Relaxed crystal structures

BiGaZrO5 (I4/mmm), relaxed in r2SCAN+rVV10:
{"group": "I4/mmm", "cell": {"a": 5.407, "c": 16.266}, "sites": [["Bi", "4c", 0, 0.5, 0], ["Ga", "4e", 0, 0, 0.13], ["Zr", "4e", 0, 0, 0.357], ["O", "4e", 0, 0, 0.2411], ["O", "16m", 0.246, 0.246, 0.0933]]}

BiGaZrO5 (Pbam), relaxed in r2SCAN+rVV10:
{"group": "Pbam", "cell": {"a": 7.572, "b": 8.848, "c": 6.137}, "sites": [["Bi", "4g", 0.1414, 0.1583, 0], ["Zr", "4f", 0, 0.5, 0.2549], ["Ga", "4h", 0.3915, 0.3568, 0.5], ["O", "4e", 0, 0, 0.2899], ["O", "4g", 0.1744, 0.4518, 0], ["O", "4h", 0.1555, 0.4157, 0.5], ["O", "8i", 0.3786, 0.2115, 0.2566]]}

BiGaZrO5 (Cc), relaxed in r2SCAN+rVV10:
{"group": "Cc", "cell": {"a": 14.667, "b": 5.352, "c": 5.157, "beta": 91.61}, "sites": [["Ga", "4a", 0, 0.6956, 0.27], ["Zr", "4a", 0.1539, 0.2132, 0.2613], ["Bi", "4a", 0.3223, 0.7193, 0.2921], ["O", "4a", 0.0276, 0.3815, 0.1188], ["O", "4a", 0.0818, 0.89, 0.1058], ["O", "4a", 0.8823, 0.7909, 0.2221], ["O", "4a", 0.2181, 0.5017, 0.0072], ["O", "4a", 0.2362, 0.0194, 0.002]]}

BiGaZrO5 (P21/c), relaxed in r2SCAN+rVV10:
{"group": "P2_1/c", "cell": {"a": 14.949, "b": 5.294, "c": 5.126, "beta": 90.18}, "sites": [["Bi", "4e", 0.088, 0.9876, 0.756], ["Ga", "4e", 0.2694, 0.4422, 0.7738], ["Zr", "4e", 0.4229, 0.962, 0.7545], ["O", "4e", 0.1559, 0.5254, 0.7351], ["O", "4e", 0.3041, 0.1261, 0.6244], ["O", "4e", 0.361, 0.6288, 0.6234], ["O", "4e", 0.4837, 0.2372, 0.4975], ["O", "4e", -0.0004, 0.2506, 0.4994]]}

BiGaZrO5 (P-1), relaxed in r2SCAN+rVV10:
{"group": "P-1", "cell": {"a": 5.26, "b": 5.127, "c": 30.526, "alpha": 90.39, "beta": 94.16, "gamma": 90.2}, "sites": [["Bi", "2i", 0.2677, 0.5039, 0.0381], ["Bi", "2i", 0.8271, 0.4649, 0.127], ["Bi", "2i", 0.3578, 0.4706, 0.2021], ["Bi", "2i", 0.8461, 0.4832, 0.2884], ["Ga", "2i", 0.792, -0.007, 0.0452], ["Ga", "2i", 0.3389, -0.0128, 0.1193], ["Ga", "2i", 0.877, -0.009, 0.2096], ["Ga", "2i", 0.3804, -0.0189, 0.2832], ["Zr", "2i", 0.8011, 0.0333, 0.3767], ["Zr", "2i", 0.3602, 0.5287, 0.3635], ["Zr", "2i", 0.3041, 0.9577, 0.4498], ["Zr", "2i", 0.7485, 0.4581, 0.4636], ["O", "2i", 0.6059, 0.7266, 0.0184], ["O", "2i", 0.913, 0.2646, 0.0137], ["O", "2i", 0.0729, 0.8728, 0.0793], ["O", "2i", 0.5735, 0.1412, 0.0845], ["O", "2i", 0.4668, 0.6765, 0.1417], ["O", "2i", 0.1644, 0.2093, 0.1543], ["O", "2i", 0.675, 0.2136, 0.1749], ["O", "2i", 0.9865, 0.6783, 0.1876], ["O", "2i", 0.1348, 0.1531, 0.2459], ["O", "2i", 0.6387, 0.8809, 0.2482], ["O", "2i", 0.5324, 0.2116, 0.3242], ["O", "2i", 0.2094, 0.6856, 0.2995], ["O", "2i", 0.6704, 0.7167, 0.3373], ["O", "2i", 1.0325, 0.2932, 0.3456], ["O", "2i", 0.1279, 0.8034, 0.3889], ["O", "2i", 0.5941, 0.7482, 0.4194], ["O", "2i", -0.013, 0.1972, 0.4352], ["O", "2i", 0.5141, 0.2537, 0.4095], ["O", "2i", 0.5416, 0.7531, 0.5048], ["O", "2i", 0.069, 0.6958, 0.477]]}

BiGaZrO5 (C2), relaxed in r2SCAN+rVV10:
{"group": "C2", "cell": {"a": 15.294, "b": 5.128, "c": 5.242, "beta": 96.61}, "sites": [["Bi", "4c", 0.0859, 0.483, 0.7466], ["Ga", "4c", 0.0735, 0.9918, 0.2627], ["Zr", "4c", 0.2375, 0.5289, 0.2807], ["O", "4c", 0.1505, 0.2237, 0.4419], ["O", "4c", 0.1146, 0.7027, 0.104], ["O", "4c", 0.1837, 0.7236, 0.5809], ["O", "4c", 0.2015, 0.2919, 0.9459], ["O", "2a", 0, 0.1608, 0], ["O", "2b", 0, 0.8805, 0.5]]}

BiGaZrO5 (Cc), relaxed in r2SCAN+rVV10:
{"group": "Cc", "cell": {"a": 6.664, "b": 9.363, "c": 7.487, "beta": 110.21}, "sites": [["Bi", "4a", 0.015, 0.1717, 0.285], ["Zr", "4a", 0.5037, 0.0047, 0.4589], ["Ga", "4a", -0.0154, 0.1769, 0.7113], ["O", "4a", 0.5143, 0.0895, 0.7124], ["O", "4a", 0.1762, 0.0571, 0.8794], ["O", "4a", 0.8112, 0.0745, 0.5072], ["O", "4a", 0.3617, 0.1962, 0.3285], ["O", "4a", 0.6022, 0.2105, 0.0639]]}

BiGaZrO5 (C2), relaxed in r2SCAN+rVV10:
{"group": "C2", "cell": {"a": 76.434, "b": 5.124, "c": 5.25, "beta": 93.97}, "sites": [["Bi", "4c", 0.0175, 0.5343, 0.7861], ["Bi", "4c", 0.0478, 0.5385, 0.3218], ["Bi", "4c", 0.0836, 0.4551, -0.1346], ["Bi", "4c", 0.1137, 0.4601, 0.3925], ["Bi", "4c", 0.1481, 0.47, 0.8768], ["Ga", "4c", 0.0146, 1.0253, 0.2784], ["Ga", "4c", 0.0809, 0.9857, 0.39], ["Ga", "4c", 0.0503, 1.0083, 0.8547], ["Ga", "4c", 0.1167, 0.9787, 0.9104], ["Ga", "4c", 0.1461, 0.9685, 0.4107], ["Zr", "4c", 0.1782, 0.5128, 0.3896], ["Zr", "4c", 0.1834, 0.0168, 0.8299], ["Zr", "4c", 0.2126, 0.9383, 0.3325], ["Zr", "4c", 0.2182, 0.4381, 0.7768], ["Zr", "4c", 0.2472, 0.5199, 0.2785], ["O", "2a", 0, 0.1343, 0], ["O", "2b", 0, 0.8613, 0.5], ["O", "4c", 0.023, 0.3306, 0.4247], ["O", "4c", 0.0291, 0.7961, 0.1228], ["O", "4c", 0.0407, 0.3224, -0.0528], ["O", "4c", 0.0375, 0.7863, 0.6362], ["O", "4c", 0.0668, 0.1316, 0.6272], ["O", "4c", 0.0645, 0.872, 0.124], ["O", "4c", 0.0896, 0.6661, 0.5025], ["O", "4c", 0.0945, 0.2002, 0.2016], ["O", "4c", 0.1024, 0.1985, 0.7089], ["O", "4c", 0.1083, 0.6639, 1.02], ["O", "4c", 0.1312, 0.1424, 0.1656], ["O", "4c", 0.1321, 0.8703, 0.6692], ["O", "4c", 0.1625, 0.1973, 0.5622], ["O", "4c", 0.1525, 0.6722, 0.2394], ["O", "4c", 0.1677, 0.7023, 0.6998], ["O", "4c", 0.171, 0.2782, 0.0621], ["O", "4c", 0.1883, 0.787, 0.1573], ["O", "4c", 0.2005, 0.7303, 0.6236], ["O", "4c", 0.2068, 0.1778, 0.0151], ["O", "4c", 0.1966, 0.2362, 0.542], ["O", "4c", 0.2347, 0.7312, 0.5695], ["O", "4c", 0.2233, 0.6734, 0.0981], ["O", "4c", 0.2309, 0.2249, 0.4855], ["O", "4c", 0.2419, 0.2834, 0.958]]}

BiGaZrO5 (C2), no spin, relaxed in r2SCAN+rVV10:
{"group": "C2", "cell": {"a": 76.433, "b": 5.124, "c": 5.249, "beta": 93.96}, "sites": [["Bi", "4c", 0.0175, 0.5237, 0.7862], ["Bi", "4c", 0.0478, 0.5278, 0.3221], ["Bi", "4c", 0.0836, 0.4431, 0.8656], ["Bi", "4c", 0.1137, 0.4482, 0.3927], ["Bi", "4c", 0.1481, 0.458, 0.8769], ["Ga", "4c", 0.0146, 1.0145, 0.2786], ["Ga", "4c", 0.0502, 0.9971, 0.8555], ["Ga", "4c", 0.0809, 0.9742, 0.3908], ["Ga", "4c", 0.1167, 0.9668, 0.9105], ["Ga", "4c", 0.1461, 0.9566, 0.4107], ["Zr", "4c", 0.1782, 0.5009, 0.3896], ["Zr", "4c", 0.1834, 0.0049, 0.8299], ["Zr", "4c", 0.2126, 0.9264, 0.3324], ["Zr", "4c", 0.2182, 0.4262, 0.7768], ["Zr", "4c", 0.2473, 0.5079, 0.2785], ["O", "2a", 0, 0.1229, 0], ["O", "2b", 0, 0.8502, 0.5], ["O", "4c", 0.023, 0.3206, 0.4244], ["O", "4c", 0.0292, 0.7861, 0.1227], ["O", "4c", 0.0407, 0.3121, 0.9472], ["O", "4c", 0.0375, 0.776, 0.636], ["O", "4c", 0.0668, 0.1199, 0.6278], ["O", "4c", 0.0645, 0.8607, 0.1246], ["O", "4c", 0.0896, 0.654, 0.5025], ["O", "4c", 0.0946, 0.1881, 0.2016], ["O", "4c", 0.1024, 0.1863, 0.7089], ["O", "4c", 0.1083, 0.6518, 0.0201], ["O", "4c", 0.1312, 0.1306, 0.1654], ["O", "4c", 0.132, 0.8585, 0.6689], ["O", "4c", 0.1625, 0.1854, 0.5622], ["O", "4c", 0.1525, 0.6602, 0.2395], ["O", "4c", 0.1677, 0.6905, 0.6998], ["O", "4c", 0.171, 0.2663, 0.062], ["O", "4c", 0.1883, 0.775, 0.1572], ["O", "4c", 0.2005, 0.7184, 0.6236], ["O", "4c", 0.2068, 0.166, 0.0151], ["O", "4c", 0.1966, 0.2244, 0.542], ["O", "4c", 0.2347, 0.7193, 0.5695], ["O", "4c", 0.2233, 0.6616, 0.0981], ["O", "4c", 0.2309, 0.213, 0.4855], ["O", "4c", 0.2419, 0.2714, 0.958]]}

BiGaZrO5 (P21/c), relaxed in r2SCAN+rVV10:
{"group": "P2_1/c", "cell": {"a": 5.114, "b": 30.403, "c": 5.249, "beta": 90.37}, "sites": [["Bi", "4e", 0.0081, 0.1256, 0.1569], ["Bi", "4e", 0.0249, 0.2123, 0.608], ["Ga", "4e", 0.489, 0.6309, 0.8823], ["Ga", "4e", 0.5012, 0.2051, 0.0896], ["Zr", "4e", 0.0332, 0.55, 0.827], ["Zr", "4e", 0.462, 0.0368, 0.2365], ["O", "4e", 0.181, 0.726, 0.5241], ["O", "4e", 0.2026, 0.068, 0.9927], ["O", "4e", 0.1959, 0.6137, 0.7013], ["O", "4e", 0.2245, 0.5767, 0.1487], ["O", "4e", 0.2473, 0.0053, 0.5357], ["O", "4e", 0.2794, 0.0902, 0.4838], ["O", "4e", 0.2867, 0.2408, 0.2836], ["O", "4e", 0.3009, 0.5228, 0.5792], ["O", "4e", 0.3385, 0.1686, 0.8477], ["O", "4e", 0.3902, 0.6658, 0.1558]]}
